Relaxed crystal structures

ZrO2 (Pnma), relaxed in r2SCAN:
{"group": "Pnma", "cell": {"a": 5.577, "b": 3.35, "c": 6.497}, "sites": [["Zr", "4c", 0.2478, 0.25, 0.1086], ["O", "4c", 0.3606, 0.25, 0.4243], ["O", "4c", 0.0234, 0.75, 0.3398]]}

ZrO2 (P-62m), relaxed in r2SCAN:
{"group": "P-62m", "cell": {"a": 5.613, "c": 3.295}, "sites": [["Zr", "1b", 0, 0, 0.5], ["Zr", "2c", "1/3", "2/3", 0], ["O", "3f", 0.2609, 0, 0], ["O", "3g", 0.5958, 0, 0.5]]}

ZrO2 (Pa-3), relaxed in r2SCAN:
{"group": "Pa-3", "cell": {"a": 5.197}, "sites": [["Zr", "4a", 0, 0, 0], ["O", "8c", 0.3248, 0.3248, 0.3248]]}

ZrO2 (P4/nmm), relaxed in r2SCAN:
{"group": "P4/nmm", "origin": 2, "cell": {"a": 3.428, "c": 5.349}, "sites": [["Zr", "2c", 0.25, 0.25, 0.2363], ["O", "2a", 0.75, 0.25, 0], ["O", "2c", 0.25, 0.25, 0.6213]]}

ZrO2 (P63/mmc), relaxed in r2SCAN:
{"group": "P6_3/mmc", "cell": {"a": 3.514, "c": 5.883}, "sites": [["Zr", "2c", "1/3", "2/3", 0.25], ["O", "2a", 0, 0, 0], ["O", "2d", "1/3", "2/3", 0.75]]}

MgF2 (P63/mmc), no spin, relaxed in r2SCAN:
{"group": "P6_3/mmc", "cell": {"a": 3.344, "c": 6.347}, "sites": [["Mg", "2c", "1/3", "2/3", 0.25], ["F", "2a", 0, 0, 0], ["F", "2d", "1/3", "2/3", 0.75]]}

ZrO2 (P-6), no spin, relaxed in r2SCAN:
{"group": "P-6", "cell": {"a": 9.745, "c": 3.305}, "sites": [["Zr", "1b", 0, 0, 0.5], ["Zr", "1d", "1/3", "2/3", 0.5], ["Zr", "1f", "2/3", "1/3", 0.5], ["Zr", "3j", 0.3295, 0.0085, 0], ["Zr", "3j", 0.6564, 0.9924, 0], ["O", "3j", 0.1732, 0.0987, 0], ["O", "3j", 0.8415, 0.4185, 0], ["O", "3j", 0.5076, 0.7436, 0], ["O", "3k", 0.7323, 0.8483, 0.5], ["O", "3k", 0.398, 0.1998, 0.5], ["O", "3k", 0.0657, 0.5508, 0.5]]}
